Relaxed point defects in BeGaPSe (R3m)

Each is one defect in a periodic cell, named by the atoms that it adds and removes. Nearby atoms may have rearranged, and its site needn't be the most stable one. Unless it was free, the lattice is the bulk crystal's, which may come from another functional.

One Se vacancy (Be12Ga12P12Se11, charge +2), loosely relaxed in r2SCAN+rVV10:
47
Lattice="-7.5351 2.1752 -6.1171 -1.8838 -7.6132 -6.1171 -9.4189 1.0876 6.1171" pbc="T T T"
P -9.405 -5.425 -10.045
Ga -9.442 -3.245 -9.291
Se -3.803 -6.521 -6.822
Se -13.166 -3.256 -6.825
Se -9.415 -3.273 -6.82
Se -5.645 -3.262 -6.82
Se -7.548 -0.031 -6.819
Be -11.278 -4.35 -6.094
Be -7.519 -4.341 -6.107
Be -3.781 -4.343 -6.062
Be -13.172 -1.08 -6.066
Be -9.446 -1.117 -6.09
Be -5.652 -1.104 -6.064
Be -14.632 -4.603 -5.935
Be -7.98 1.92 -5.934
P -11.29 2.168 -3.951
P -15.084 -4.341 -3.924
P -11.336 -4.326 -3.922
P -7.499 -4.331 -3.935
P -3.778 -4.343 -3.937
P -16.947 -1.108 -3.925
P -13.177 -1.08 -3.937
P -9.417 -1.073 -3.95
P -5.652 -1.099 -3.939
Ga -9.415 -5.439 -3.555
Ga -13.198 -5.465 -3.161
Ga -5.637 -5.465 -3.182
Ga -15.04 -2.162 -3.163
Ga -7.55 -2.15 -3.182
Ga -3.777 -2.179 -3.151
Ga -11.283 -2.143 -3.175
Ga -13.149 1.092 -3.174
Ga -5.654 1.061 -3.175
Ga -9.413 1.093 -3.144
Se -11.32 -2.165 -0.706
Se -7.518 -2.162 -0.707
Se -3.776 -2.181 -0.696
Se -13.186 1.067 -0.705
Se -9.422 1.084 -0.686
Se -5.656 1.097 -0.705
Be -11.304 -0.001 0.032
Be -7.519 0.021 0.024
Be -3.807 -0.011 0.026
Be -9.419 -2.758 0.181
P -11.315 -0.009 2.172
P -7.532 -0.045 2.196
Ga -9.448 -1.088 2.96

One Se vacancy (Be12Ga12P12Se11, charge -2), loosely relaxed in r2SCAN+rVV10:
47
Lattice="-7.5351 2.1752 -6.1171 -1.8838 -7.6132 -6.1171 -9.4189 1.0876 6.1171" pbc="T T T"
P -9.417 -5.438 -10.091
Ga -9.39 -3.237 -9.34
Se -3.813 -6.523 -6.892
Se -7.559 -0.046 -6.893
Se -13.1 -3.279 -6.8
Se -9.399 -3.287 -6.83
Se -5.706 -3.297 -6.821
Be -15.093 -4.378 -6.356
Be -13.199 -1.095 -6.096
Be -9.418 -1.12 -6.09
Be -11.253 -4.399 -5.959
Be -7.935 1.94 -6.019
Be -7.584 -4.379 -5.925
P -15.092 -4.335 -4.123
P -3.762 -4.348 -3.972
P -13.186 -1.086 -3.964
P -5.647 -1.082 -3.977
P -11.324 2.179 -3.951
P -9.422 -1.113 -3.948
P -11.067 -4.518 -3.803
P -7.659 -4.424 -3.715
Ga -13.131 -5.378 -3.372
Ga -15.087 -2.188 -3.261
Ga -13.302 1.13 -3.25
Ga -5.655 -5.412 -3.168
Ga -11.325 -2.293 -3.248
Ga -7.509 -2.196 -3.167
Ga -3.755 -2.165 -3.209
Ga -9.447 1.068 -3.181
Ga -5.613 1.1 -3.222
Ga -8.964 -5.156 -1.646
Se -11.346 -2.147 -0.754
Se -13.189 1.038 -0.756
Se -3.769 -2.179 -0.718
Se -7.504 -2.087 -0.682
Se -9.43 1.079 -0.707
Se -5.657 1.118 -0.714
Be -9.448 -3.254 -0.239
Be -13.186 -3.24 0.005
Be -15.052 -0.012 0
Be -11.353 -0.025 -0.013
Be -3.793 0.012 0.024
Be -7.545 0.062 0.152
P -9.415 -3.292 1.994
P -11.307 -0.003 2.119
P -7.563 0.282 2.3
Ga -9.337 -1.072 2.74

One Se vacancy (Be12Ga12P12Se11, charge -1, atomic moments summing to 0.4 μB), loosely relaxed in r2SCAN+rVV10:
47
Lattice="-7.5351 2.1752 -6.1171 -1.8838 -7.6132 -6.1171 -9.4189 1.0876 6.1171" pbc="T T T"
P -9.411 -5.432 -10.092
Ga -9.401 -3.235 -9.334
Se -3.812 -6.523 -6.878
Se -7.554 -0.045 -6.879
Se -13.132 -3.284 -6.795
Se -9.404 -3.281 -6.834
Se -5.69 -3.287 -6.831
Be -15.066 -4.365 -6.286
Be -3.768 -4.334 -6.107
Be -13.206 -1.1 -6.093
Be -9.429 -1.116 -6.093
Be -5.636 -1.098 -6.106
Be -11.229 -4.398 -5.966
Be -7.571 -4.373 -5.981
Be -7.893 1.965 -6.032
P -15.085 -4.333 -4.09
P -16.946 -1.113 -4.093
P -3.765 -4.344 -3.968
P -13.19 -1.086 -3.958
P -5.646 -1.085 -3.967
P -11.309 2.183 -3.95
P -9.416 -1.101 -3.95
P -11.104 -4.463 -3.793
P -7.613 -4.396 -3.794
Ga -13.14 -5.398 -3.311
Ga -5.648 -5.414 -3.167
Ga -15.083 -2.183 -3.233
Ga -11.317 -2.238 -3.216
Ga -7.512 -2.185 -3.166
Ga -3.757 -2.167 -3.197
Ga -13.248 1.112 -3.218
Ga -9.433 1.077 -3.175
Ga -5.619 1.093 -3.216
Ga -9.19 -5.298 -2.104
Se -11.327 -2.162 -0.735
Se -3.779 -2.184 -0.713
Se -7.523 -2.117 -0.677
Se -13.187 1.058 -0.736
Se -9.417 1.088 -0.693
Se -5.657 1.107 -0.717
Be -9.425 -3.254 -0.174
Be -11.327 -0.014 -0.003
Be -3.795 0.002 0.025
Be -7.538 0.088 0.151
P -11.306 -0.002 2.128
P -7.536 0.231 2.325
Ga -9.361 -1.069 2.802

One P vacancy (Be12Ga12P11Se12, charge +3), relaxed in r2SCAN+rVV10:
47
Lattice="-7.5351 2.1752 -6.1171 -1.8838 -7.6132 -6.1171 -9.4189 1.0876 6.1171" pbc="T T T"
Ga -9.416 -2.807 -9.095
Se -3.774 -6.526 -6.819
Se -13.212 -3.261 -6.793
Se -9.417 -3.268 -6.774
Se -5.632 -3.25 -6.788
Se -7.539 -0.001 -6.817
Be -15.081 -4.377 -6.11
Be -11.344 -4.326 -6.091
Be -7.489 -4.322 -6.08
Be -13.201 -1.094 -6.076
Be -9.443 -1.038 -6.088
P -3.808 -4.369 -3.968
P -15.077 -4.291 -3.96
P -11.296 -4.344 -3.957
P -16.906 -1.113 -3.958
P -9.382 -1.118 -3.951
P -5.689 -1.113 -3.967
P -11.309 2.224 -3.951
P -7.535 -4.349 -3.941
P -13.175 -1.078 -3.94
Ga -13.179 -5.428 -3.205
Ga -9.421 -5.435 -3.194
Ga -11.316 -2.184 -3.159
Ga -3.761 -2.171 -3.161
Ga -13.202 1.085 -3.16
Ga -5.68 -5.418 -3.1
Ga -7.534 -2.208 -3.098
Ga -15.026 -2.147 -3.095
Ga -9.789 0.874 -2.991
Ga -5.264 0.866 -2.981
Se -9.434 -5.444 -0.694
Se -11.297 -2.167 -0.698
Se -7.548 -2.195 -0.674
Se -3.785 -2.185 -0.699
Se -13.177 1.091 -0.699
Se -9.406 1.097 -0.664
Se -5.656 1.095 -0.657
Be -9.45 -3.256 0.008
Be -13.149 -3.244 0.004
Be -15.036 0.026 0.004
Be -11.326 -0.012 0.038
Be -7.536 -0.045 0.026
Be -3.738 -0.044 0.028
P -11.309 0.002 2.175
P -7.528 0.008 2.16
Ga -9.411 -1.075 2.913
Be -9.422 1.089 5.58

One P vacancy (Be12Ga12P11Se12, charge -3), loosely relaxed in r2SCAN+rVV10:
47
Lattice="-7.5351 2.1752 -6.1171 -1.8838 -7.6132 -6.1171 -9.4189 1.0876 6.1171" pbc="T T T"
Ga -9.619 -3.931 -9.956
Se -5.682 -3.278 -6.855
Se -3.742 -6.518 -6.783
Se -13.172 -3.253 -6.808
Se -9.436 -3.249 -6.8
Se -7.513 0.029 -6.778
Be -7.612 -4.389 -6.077
Be -15.036 -4.328 -6.055
Be -3.819 -4.323 -6.072
Be -13.168 -1.076 -6.07
Be -5.653 -1.141 -6.071
Be -11.247 -4.292 -6.012
Be -9.39 -1.116 -6.008
Be -18.655 -4.238 -5.903
P -15.255 -4.403 -3.93
P -7.56 -4.358 -3.936
P -11.356 -4.281 -3.876
P -3.738 -4.35 -3.943
P -17.096 -1.23 -3.928
P -13.194 -1.087 -3.923
P -5.631 -1.066 -3.942
P -9.356 -0.905 -3.859
P -11.128 2.147 -3.861
Ga -6.312 1.242 -3.813
Ga -9.465 -5.462 -3.212
Ga -5.64 -5.424 -3.22
Ga -15.131 -2.21 -3.227
Ga -7.521 -2.162 -3.217
Ga -3.781 -2.188 -3.16
Ga -13.298 -5.396 -3.144
Ga -11.237 -2.079 -3.144
Ga -13.081 1.104 -3.143
Ga -8.896 1.403 -3.026
Se -9.358 -5.402 -0.757
Se -7.521 -2.166 -0.688
Se -3.754 -2.165 -0.669
Se -11.294 -2.142 -0.666
Se -13.153 1.081 -0.666
Se -5.655 1.073 -0.69
Se -9.392 1.108 -0.543
Be -9.385 -3.245 0.065
Be -11.266 0.022 0.112
Be -7.464 0.023 0.102
Be -3.785 0.042 0.106
P -7.509 -0.077 2.24
P -11.291 0.007 2.244
Ga -9.441 -1.21 2.973

One P vacancy (Be12Ga12P11Se12, charge +1), loosely relaxed in r2SCAN+rVV10:
47
Lattice="-7.5351 2.1752 -6.1171 -1.8838 -7.6132 -6.1171 -9.4189 1.0876 6.1171" pbc="T T T"
Ga -9.463 -3.494 -9.236
Se -3.775 -6.52 -6.808
Se -13.214 -3.266 -6.804
Se -9.432 -3.288 -6.78
Se -5.65 -3.259 -6.777
Se -7.535 -0.005 -6.812
Be -15.082 -4.358 -6.083
Be -7.548 -4.351 -6.055
Be -11.324 -4.341 -6.056
Be -3.747 -4.327 -6.067
Be -13.206 -1.095 -6.084
Be -9.434 -1.053 -6.084
Be -5.623 -1.079 -6.068
P -7.57 -4.366 -3.922
P -3.752 -4.394 -3.931
P -15.193 -4.311 -3.929
P -11.339 -4.286 -3.916
P -16.994 -1.22 -3.922
P -13.169 -1.072 -3.938
P -5.679 -1.058 -3.931
P -9.348 -0.964 -3.938
P -11.168 2.182 -3.939
Ga -9.478 -5.47 -3.22
Ga -13.258 -5.41 -3.199
Ga -5.673 -5.43 -3.17
Ga -7.545 -2.192 -3.168
Ga -3.753 -2.17 -3.157
Ga -15.042 -2.153 -3.13
Ga -11.255 -2.088 -3.145
Ga -13.094 1.091 -3.143
Ga -5.836 1.154 -3.112
Ga -9.097 1.283 -3.148
Se -9.448 -5.452 -0.702
Se -11.294 -2.156 -0.683
Se -7.557 -2.195 -0.686
Se -3.781 -2.181 -0.698
Se -13.168 1.09 -0.683
Se -9.38 1.115 -0.673
Se -5.686 1.095 -0.658
Be -9.435 -3.267 0.04
Be -11.283 0.014 0.021
Be -3.748 -0.028 0.033
Be -7.544 -0.021 0.063
P -7.507 -0.064 2.202
P -11.286 0.017 2.172
Ga -9.444 -1.165 2.914
Be -9.429 1.083 5.655

One P vacancy (Be12Ga12P11Se12, charge -1), loosely relaxed in r2SCAN+rVV10:
47
Lattice="-7.5351 2.1752 -6.1171 -1.8838 -7.6132 -6.1171 -9.4189 1.0876 6.1171" pbc="T T T"
Ga -9.693 -3.603 -9.335
Se -3.766 -6.5 -6.798
Se -13.219 -3.271 -6.8
Se -5.682 -3.275 -6.832
Se -9.438 -3.238 -6.783
Se -7.516 0.001 -6.792
Be -7.588 -4.375 -6.074
Be -3.778 -4.282 -6.061
Be -13.199 -1.092 -6.087
Be -5.6 -1.121 -6.059
Be -15.081 -4.38 -6.041
Be -11.286 -4.316 -6.043
Be -9.424 -1.068 -6.01
P -15.289 -4.405 -3.903
P -7.603 -4.387 -3.927
P -11.357 -4.264 -3.899
P -3.81 -4.297 -3.932
P -17.116 -1.236 -3.909
P -5.627 -1.153 -3.93
P -13.204 -1.095 -3.939
P -9.332 -0.871 -3.881
P -11.066 2.141 -3.876
Ga -9.506 -5.484 -3.222
Ga -13.295 -5.387 -3.207
Ga -5.682 -5.445 -3.203
Ga -15.136 -2.202 -3.196
Ga -7.557 -2.197 -3.201
Ga -3.729 -2.156 -3.166
Ga -11.226 -2.051 -3.175
Ga -6.079 1.01 -3.195
Ga -13.038 1.095 -3.174
Ga -8.674 1.503 -3.19
Se -9.445 -5.447 -0.693
Se -7.56 -2.191 -0.684
Se -3.76 -2.17 -0.685
Se -11.297 -2.131 -0.69
Se -13.148 1.079 -0.687
Se -5.637 1.061 -0.655
Se -9.309 1.154 -0.695
Be -11.229 0.045 0.016
Be -9.452 -3.245 0.073
Be -7.5 0.002 0.078
Be -3.75 -0.013 0.112
P -7.486 -0.083 2.222
P -11.25 0.029 2.177
Ga -9.423 -1.202 2.914
Be -9.428 1.092 5.683

One P vacancy (Be12Ga12P11Se12, charge +2, atomic moments summing to 0.4 μB), relaxed in r2SCAN+rVV10:
47
Lattice="-7.5351 2.1752 -6.1171 -1.8838 -7.6132 -6.1171 -9.4189 1.0876 6.1171" pbc="T T T"
Ga -9.442 -3.045 -9.153
Se -3.776 -6.519 -6.813
Se -13.209 -3.264 -6.801
Se -9.432 -3.278 -6.77
Se -5.647 -3.259 -6.79
Se -7.535 -0.005 -6.81
Be -15.081 -4.369 -6.106
Be -11.34 -4.345 -6.066
Be -7.519 -4.339 -6.072
Be -13.205 -1.095 -6.078
Be -9.438 -1.051 -6.089
P -3.811 -4.36 -3.954
P -15.117 -4.304 -3.955
P -16.935 -1.145 -3.953
P -9.378 -1.056 -3.951
P -5.682 -1.118 -3.953
P -7.554 -4.361 -3.936
P -11.32 -4.316 -3.928
P -13.173 -1.074 -3.938
P -11.253 2.197 -3.95
Ga -9.447 -5.452 -3.204
Ga -13.212 -5.427 -3.196
Ga -3.748 -2.162 -3.15
Ga -5.687 -5.438 -3.133
Ga -15.033 -2.153 -3.118
Ga -7.555 -2.206 -3.136
Ga -11.289 -2.135 -3.148
Ga -13.149 1.088 -3.149
Ga -9.409 1.092 -3.103
Ga -5.485 0.964 -3.035
Se -9.444 -5.45 -0.696
Se -11.3 -2.164 -0.69
Se -7.549 -2.19 -0.686
Se -3.786 -2.184 -0.697
Se -13.178 1.087 -0.691
Se -9.397 1.102 -0.668
Se -5.673 1.086 -0.65
Be -9.441 -3.259 0.012
Be -13.163 -3.24 0.023
Be -15.04 0.012 0.024
Be -11.305 0.001 0.021
Be -3.746 -0.032 0.029
Be -7.55 -0.033 0.052
P -11.297 0.007 2.166
P -7.519 -0.029 2.19
Ga -9.428 -1.111 2.925
Be -9.43 1.085 5.654

One P vacancy (Be12Ga12P11Se12, charge -2, atomic moments summing to 0.5 μB), loosely relaxed in r2SCAN+rVV10:
47
Lattice="-7.5351 2.1752 -6.1171 -1.8838 -7.6132 -6.1171 -9.4189 1.0876 6.1171" pbc="T T T"
Ga -9.639 -3.558 -9.334
Se -3.802 -6.5 -6.827
Se -13.229 -3.278 -6.798
Se -9.454 -3.263 -6.783
Se -5.687 -3.282 -6.819
Se -7.531 -0.038 -6.824
Be -15.112 -4.37 -6.056
Be -7.603 -4.387 -6.06
Be -3.783 -4.314 -6.062
Be -13.208 -1.097 -6.079
Be -5.629 -1.117 -6.061
Be -11.299 -4.383 -6.038
Be -9.411 -1.105 -6.019
P -15.254 -4.398 -3.918
P -7.606 -4.388 -3.909
P -11.341 -4.262 -3.892
P -3.803 -4.303 -3.927
P -17.09 -1.218 -3.917
P -13.191 -1.088 -3.928
P -5.629 -1.141 -3.925
P -9.314 -0.824 -3.901
P -11.025 2.14 -3.902
Ga -8.434 1.662 -3.696
Ga -9.51 -5.491 -3.163
Ga -5.677 -5.462 -3.208
Ga -13.276 -5.384 -3.19
Ga -15.122 -2.201 -3.189
Ga -7.572 -2.181 -3.207
Ga -3.738 -2.158 -3.151
Ga -11.195 -2.037 -3.18
Ga -6.02 1.047 -3.219
Ga -13.014 1.115 -3.181
Se -7.572 -2.2 -0.68
Se -3.774 -2.177 -0.676
Se -11.303 -2.141 -0.688
Se -13.159 1.074 -0.689
Se -9.364 1.123 -0.695
Se -5.67 1.063 -0.667
Se -9.52 -5.495 -0.643
Be -0.118 -0.066 -0.007
Be -11.213 0.054 0.049
Be -9.459 -3.286 0.062
Be -7.563 0.024 0.076
Be -3.781 0.019 0.097
P -7.478 -0.075 2.222
P -11.26 0.024 2.201
Ga -9.415 -1.188 2.931

One P vacancy (Be12Ga12P11Se12, charge -4, atomic moments summing to 0.4 μB), loosely relaxed in r2SCAN+rVV10:
47
Lattice="-7.5351 2.1752 -6.1171 -1.8838 -7.6132 -6.1171 -9.4189 1.0876 6.1171" pbc="T T T"
Ga -9.639 -3.91 -10.062
Se -5.686 -3.28 -6.857
Se -3.756 -6.535 -6.791
Se -13.167 -3.256 -6.791
Se -9.431 -3.247 -6.759
Se -7.538 0.021 -6.789
Be -7.607 -4.39 -6.05
Be -15.049 -4.335 -6.055
Be -3.815 -4.333 -6.073
Be -13.163 -1.072 -6.063
Be -5.659 -1.132 -6.072
Be -11.24 -4.3 -5.996
Be -9.395 -1.118 -5.982
Be -18.616 -4.223 -5.904
P -15.278 -4.4 -3.933
P -7.544 -4.355 -3.911
P -3.749 -4.352 -3.948
P -11.37 -4.3 -3.865
P -17.104 -1.24 -3.932
P -13.202 -1.091 -3.918
P -5.642 -1.071 -3.947
Ga -6.32 1.22 -3.93
P -9.351 -0.881 -3.834
P -11.096 2.132 -3.834
Ga -9.46 -5.46 -3.234
Ga -5.628 -5.437 -3.202
Ga -15.128 -2.204 -3.226
Ga -7.523 -2.155 -3.203
Ga -3.792 -2.19 -3.175
Ga -11.232 -2.083 -3.168
Ga -13.083 1.114 -3.171
Ga -13.321 -5.39 -3.143
Ga -8.798 1.45 -3.017
Se -9.339 -5.391 -0.775
Se -7.52 -2.159 -0.675
Se -3.756 -2.167 -0.663
Se -11.3 -2.148 -0.671
Se -13.162 1.08 -0.672
Se -5.645 1.071 -0.644
Se -9.383 1.112 -0.546
Be -9.397 -3.249 0.063
Be -11.27 0.022 0.107
Be -7.465 0.034 0.119
Be -3.786 0.039 0.135
P -7.536 -0.079 2.25
P -11.295 0.006 2.242
Ga -9.449 -1.227 2.976

One Be vacancy (Be11Ga12P12Se12, charge -2), relaxed in r2SCAN+rVV10:
47
Lattice="-7.5351 2.1752 -6.1171 -1.8838 -7.6132 -6.1171 -9.4189 1.0876 6.1171" pbc="T T T"
P -9.428 -5.443 -10.168
Ga -9.404 -3.336 -9.305
Se -3.802 -6.521 -6.809
Se -13.156 -3.258 -6.807
Se -9.427 -3.283 -6.803
Se -5.653 -3.262 -6.821
Se -7.55 -0.031 -6.81
Be -11.289 -4.362 -6.056
Be -3.8 -4.409 -6.109
Be -15.09 -4.291 -6.113
Be -7.531 -4.348 -6.088
Be -13.162 -1.072 -6.083
Be -9.363 -1.1 -6.101
Be -5.72 -1.084 -6.109
P -15.076 -4.351 -3.963
P -16.956 -1.092 -3.961
P -11.301 -4.364 -3.913
P -3.751 -4.355 -3.948
P -7.524 -4.344 -3.948
P -13.181 -1.082 -3.936
P -9.417 -1.082 -3.939
P -5.646 -1.072 -3.949
P -11.296 2.175 -3.938
Ga -5.636 -5.432 -3.172
Ga -15.077 -2.18 -3.179
Ga -11.293 -2.18 -3.159
Ga -7.523 -2.164 -3.173
Ga -3.767 -2.175 -3.17
Ga -13.185 1.101 -3.156
Ga -9.363 1.119 -3.176
Ga -5.708 1.136 -3.191
Ga -13.215 -5.422 -3.096
Ga -9.394 -5.429 -3.097
Se -9.383 -5.416 -0.7
Se -11.304 -2.186 -0.691
Se -7.516 -2.15 -0.69
Se -3.757 -2.167 -0.693
Se -13.195 1.093 -0.689
Se -9.438 1.079 -0.679
Se -5.673 1.091 -0.687
Be -9.378 -3.308 0.007
Be -3.751 0.06 0.017
Be -11.316 -0.007 0.055
Be -7.54 0.018 0.058
P -11.295 0.008 2.198
P -7.547 0.003 2.201
Ga -9.425 -1.118 3.02

One Ga vacancy (Be12Ga11P12Se12, charge -3), relaxed in r2SCAN+rVV10:
47
Lattice="-7.5351 2.1752 -6.1171 -1.8838 -7.6132 -6.1171 -9.4189 1.0876 6.1171" pbc="T T T"
P -9.441 -5.454 -10.028
Ga -9.4 -3.261 -9.27
Se -3.751 -6.527 -6.82
Se -13.198 -3.271 -6.828
Se -9.42 -3.266 -6.8
Se -5.647 -3.264 -6.822
Se -7.525 0.01 -6.818
Be -3.742 -4.352 -6.082
Be -18.75 -4.303 -6.062
Be -15.151 -4.297 -6.065
Be -13.215 -1.108 -6.072
Be -9.393 -1.084 -6.07
Be -5.636 -1.07 -6.082
Be -11.331 -4.361 -5.983
Be -7.515 -4.344 -5.983
P -11.062 -4.535 -3.886
P -7.717 -4.463 -3.891
P -15.035 -4.359 -3.915
P -3.766 -4.374 -3.93
P -16.945 -1.06 -3.914
P -13.147 -1.071 -3.931
P -9.419 -1.123 -3.931
P -5.667 -1.078 -3.929
P -11.332 2.182 -3.931
Ga -11.304 -2.346 -3.272
Ga -13.334 1.161 -3.271
Ga -13.065 -5.389 -3.246
Ga -5.753 -5.378 -3.231
Ga -7.525 -2.305 -3.232
Ga -15.043 -2.162 -3.193
Ga -3.764 -2.177 -3.197
Ga -9.459 1.058 -3.167
Ga -5.636 1.102 -3.156
Se -9.423 -5.443 -0.722
Se -11.294 -2.203 -0.729
Se -7.542 -2.186 -0.714
Se -3.766 -2.179 -0.705
Se -13.201 1.103 -0.729
Se -9.445 1.068 -0.697
Se -5.649 1.081 -0.684
Be -11.338 -0.024 0.021
Be -3.747 0.014 0.047
Be -9.411 -3.363 0.053
Be -7.554 -0.027 0.134
P -11.295 -0.003 2.171
P -7.568 0.294 2.231
Ga -9.308 -1.014 2.873

One Ga vacancy (Be12Ga11P12Se12, charge -2, atomic moments summing to 0.6 μB), relaxed in r2SCAN+rVV10:
47
Lattice="-7.5351 2.1752 -6.1171 -1.8838 -7.6132 -6.1171 -9.4189 1.0876 6.1171" pbc="T T T"
P -9.417 -5.439 -10.028
Ga -9.416 -3.24 -9.289
Se -3.738 -6.532 -6.81
Se -13.199 -3.278 -6.812
Se -9.438 -3.252 -6.823
Se -5.675 -3.28 -6.812
Se -7.521 0.024 -6.81
Be -7.572 -4.376 -6.086
Be -3.763 -4.356 -6.088
Be -18.739 -4.296 -6.06
Be -15.151 -4.314 -6.066
Be -13.217 -1.108 -6.077
Be -9.395 -1.073 -6.08
Be -5.651 -1.087 -6.086
Be -11.31 -4.353 -5.998
P -7.686 -4.447 -3.954
P -11.031 -4.469 -3.896
P -15.007 -4.39 -3.923
P -3.809 -4.366 -3.934
P -13.187 -1.092 -3.932
P -9.439 -1.1 -3.936
P -5.685 -1.124 -3.932
P -16.949 -1.021 -3.921
P -11.316 2.158 -3.935
Ga -13.026 -5.39 -3.209
Ga -5.753 -5.445 -3.172
Ga -11.327 -2.3 -3.25
Ga -7.592 -2.273 -3.171
Ga -15.087 -2.193 -3.2
Ga -3.756 -2.172 -3.187
Ga -13.299 1.123 -3.247
Ga -9.427 1.077 -3.154
Ga -5.629 1.072 -3.173
Se -9.407 -5.435 -0.724
Se -11.313 -2.195 -0.719
Se -7.553 -2.184 -0.694
Se -3.77 -2.182 -0.707
Se -13.206 1.084 -0.717
Se -9.435 1.074 -0.689
Se -5.647 1.058 -0.706
Be -11.33 -0.02 0.025
Be -3.74 0.007 0.039
Be -9.426 -3.356 0.052
Be -7.537 -0.01 0.119
P -11.274 0.011 2.178
P -7.496 0.287 2.223
Ga -9.292 -0.982 2.909

One interstitial Se atom (Be12Ga12P12Se13, charge -2), loosely relaxed in r2SCAN+rVV10:
49
Lattice="-7.5351 2.1752 -6.1171 -1.8838 -7.6132 -6.1171 -9.4189 1.0876 6.1171" pbc="T T T"
Be -9.43 -5.431 -12.156
P -9.372 -5.403 -10.009
Ga -9.345 -3.253 -9.18
Ga -7.371 -6.2 -9.084
Se -6.384 -4.536 -7.559
Se -13.074 -3.138 -6.87
Se -3.753 -6.519 -6.817
Se -9.474 -3.245 -6.721
Se -7.542 0.003 -6.732
Be -14.934 -4.14 -6.278
Be -11.303 -4.367 -6.082
Be -7.813 -4.6 -5.986
Be -9.389 -1.071 -5.988
Be -13.083 -1.031 -6.036
P -14.942 -4.285 -4.235
P -11.266 -4.328 -3.941
P -7.486 -4.294 -3.907
P -3.662 -4.339 -3.864
P -16.917 -1.054 -3.92
P -9.376 -1.05 -3.864
P -13.112 -1.04 -3.898
P -11.24 2.199 -3.882
P -5.61 -0.834 -3.727
Ga -15.011 -2.168 -3.264
Ga -13.188 -5.399 -3.239
Ga -5.578 -5.396 -3.208
Ga -13.176 1.145 -3.152
Ga -9.384 -5.401 -3.136
Ga -11.247 -2.172 -3.121
Ga -7.459 -2.094 -3.12
Ga -3.795 -2.131 -3.112
Ga -9.353 1.128 -3.039
Se -13.142 1.424 -0.751
Se -9.423 -5.427 -0.681
Se -11.042 -2.28 -0.692
Se -7.485 -2.245 -0.635
Se -3.707 -2.147 -0.627
Se -9.439 1.099 -0.637
Se -13.969 -1.429 -0.397
Se -5.886 0.777 -0.362
Be -12.936 -3.287 0.133
Be -9.294 -3.317 0.072
Be -12.04 -0.373 0.127
Be -3.799 0.011 0.119
Be -7.737 -0.132 0.189
Be -14.948 0.365 0.252
P -11.352 0.003 2.162
P -7.601 -0.005 2.297
Ga -9.482 -1.079 3.024

One interstitial Se atom (Be12Ga12P12Se13, charge -1, atomic moments summing to 0.6 μB), loosely relaxed in r2SCAN+rVV10:
49
Lattice="-7.5351 2.1752 -6.1171 -1.8838 -7.6132 -6.1171 -9.4189 1.0876 6.1171" pbc="T T T"
Be -9.428 -5.411 -12.136
P -9.379 -5.402 -9.992
Ga -9.386 -3.24 -9.201
Se -6.438 -4.558 -7.448
Se -13.125 -3.171 -6.865
Se -3.739 -6.463 -6.766
Se -9.53 -3.245 -6.729
Se -7.526 0.015 -6.7
Be -14.957 -4.238 -6.215
Be -13.086 -1.032 -6.094
Be -7.914 -4.629 -5.953
Be -11.356 -4.313 -6.035
Be -9.399 -1.07 -6.001
P -14.951 -4.329 -4.151
P -13.105 -1.044 -3.972
P -11.271 -4.32 -3.896
P -7.522 -4.317 -3.899
P -3.701 -4.295 -3.904
P -16.932 -1.055 -3.893
P -9.384 -1.055 -3.877
P -11.248 2.198 -3.886
P -5.609 -0.922 -3.785
Ga -15.011 -2.169 -3.294
Ga -5.597 -5.391 -3.214
Ga -13.165 -5.384 -3.137
Ga -9.397 -5.419 -3.106
Ga -11.26 -2.148 -3.119
Ga -7.479 -2.12 -3.135
Ga -3.748 -2.112 -3.142
Ga -13.152 1.109 -3.139
Ga -9.365 1.118 -3.092
Ga -5.53 1.294 -3.009
Se -9.425 -5.439 -0.651
Se -7.522 -2.266 -0.652
Se -11.111 -2.139 -0.658
Se -3.692 -2.129 -0.67
Se -14.329 -1.558 -0.681
Se -13.066 1.257 -0.69
Se -9.414 1.104 -0.623
Se -5.898 0.751 -0.42
Be -9.359 -3.296 0.087
Be -12.98 -3.144 0.096
Be -3.784 0.021 0.109
Be -11.257 0.055 0.083
Be -7.717 -0.199 0.203
Be -14.954 0.295 0.217
P -11.269 0.04 2.226
P -7.567 -0.02 2.311
Ga -9.434 -1.085 3.08

One interstitial P atom (Be12Ga12P13Se12, charge +1), loosely relaxed in r2SCAN+rVV10:
49
Lattice="-7.5351 2.1752 -6.1171 -1.8838 -7.6132 -6.1171 -9.4189 1.0876 6.1171" pbc="T T T"
P -9.271 -5.412 -9.916
Ga -9.387 -3.189 -9.254
Se -3.965 -6.532 -6.851
Se -7.79 -0.378 -6.887
Se -9.434 -3.406 -6.798
Se -13.069 -3.278 -6.786
Se -5.626 -3.245 -6.771
Be -11.275 -4.438 -6.061
Be -3.753 -4.343 -6.054
Be -9.601 -1.305 -6.061
Be -13.183 -1.096 -6.059
Be -14.897 -4.337 -6.039
Be -7.485 -4.339 -6.038
Be -5.673 -1.023 -6.047
P -17.663 -4.6 -5.749
P -11.279 -4.37 -3.904
P -3.748 -4.358 -3.929
P -15.024 -4.324 -3.9
P -7.474 -4.323 -3.9
P -16.905 -1.086 -3.927
P -13.168 -1.081 -3.919
P -9.421 -1.138 -3.934
P -5.641 -1.054 -3.906
P -11.274 2.17 -3.916
Ga -13.173 -5.452 -3.194
Ga -9.372 -5.409 -3.175
Ga -3.767 -2.18 -3.162
Ga -9.4 1.049 -3.216
Ga -5.609 -5.452 -3.128
Ga -15.025 -2.161 -3.111
Ga -11.306 -2.187 -3.134
Ga -7.509 -2.149 -3.128
Ga -13.155 1.083 -3.135
Ga -5.531 1.063 -2.993
Se -9.018 -5.107 -0.713
Se -11.31 -2.192 -0.674
Se -3.813 -2.21 -0.684
Se -7.48 -2.087 -0.66
Se -9.41 1.046 -0.716
Se -13.169 1.104 -0.686
Se -5.663 1.088 -0.57
Be -0.643 -0.447 -0.406
Be -11.31 -0.013 0.008
Be -9.361 -3.059 0.084
Be -3.855 -0.051 0.078
Be -7.542 0.039 0.108
P -11.305 -0.006 2.155
P -7.528 0.01 2.269
Ga -9.437 -1.099 2.919
